Relaxed structures from a DFT study of the aqueous cleavage of the In-O bond of In(OH)2(H2O)-OSi(OH)3 (a cluster model of a silicate of In) by acid hydrolysis with H3O⁺; 3 further explicit waters, hydrolysis

They can include metastable forms and fragments. Learned potentials proposed many of the starting structures.

The reactants' complex (16 H, 1 In, 11 O and 1 Si atoms, charge +1, singlet), relaxed in B3LYP-D4 in a continuum of water:
29
pbc="F F F"
O -2.025 -1.787 -1.252
Si -0.428 -1.954 -0.938
O -0.18 -2.875 0.423
O 0.128 -2.773 -2.252
O 0.308 -0.553 -0.676
In 0.943 0.561 0.991
O 1.673 1.531 2.657
O 3.055 0.165 0.191
O 1.069 -1.359 2.206
O -0.599 1.5 -2.189
O -2.751 0.803 -0.644
O -1.229 0.825 1.56
O 0.942 2.459 -0.247
H -2.428 -0.92 -1.013
H -0.573 -3.757 0.495
H 1.04 -3.097 -2.229
H 1.719 2.483 2.485
H 3.73 0.112 0.889
H 0.592 -2.075 1.71
H 0.639 -1.29 3.074
H -1.392 1.61 2.107
H -0.223 0.651 -1.835
H -0.421 1.512 -3.141
H -2.187 1.232 -1.328
H -3.627 1.216 -0.699
H -1.854 0.884 0.784
H 3.128 -0.666 -0.309
H 0.587 3.226 0.232
H 0.368 2.335 -1.05

The products' complex (16 H, 1 In, 11 O and 1 Si atoms, charge +1, singlet), relaxed in B3LYP-D4 in a continuum of water:
29
pbc="F F F"
O 0.215 0.11 -4.083
Si 0.472 -0.047 -2.479
O 0.337 1.459 -1.894
O 1.944 -0.73 -2.154
O -0.537 -1.092 -1.722
In 0.949 -0.19 1.824
O 1.948 -0.502 3.566
O 2.72 -0.654 0.482
O 0.381 1.493 0.743
O -2.264 1.267 1.074
O -2.942 -0.282 -1.074
O -1.036 -0.253 2.931
O 0.098 -1.9 0.737
H 0.242 -0.677 -4.647
H 0.376 1.532 -0.892
H 2.707 -0.444 -2.68
H 2.891 -0.626 3.378
H 2.494 -0.696 -0.483
H 0.812 2.288 1.095
H -1.324 1.541 0.885
H -0.993 0.133 3.821
H -3.376 0.256 -1.753
H -2.755 2.08 1.27
H -2.775 0.334 -0.316
H -1.48 -0.783 -1.54
H -1.68 0.3 2.413
H 3.432 0.003 0.56
H -0.712 -2.249 1.147
H -0.144 -1.669 -0.208
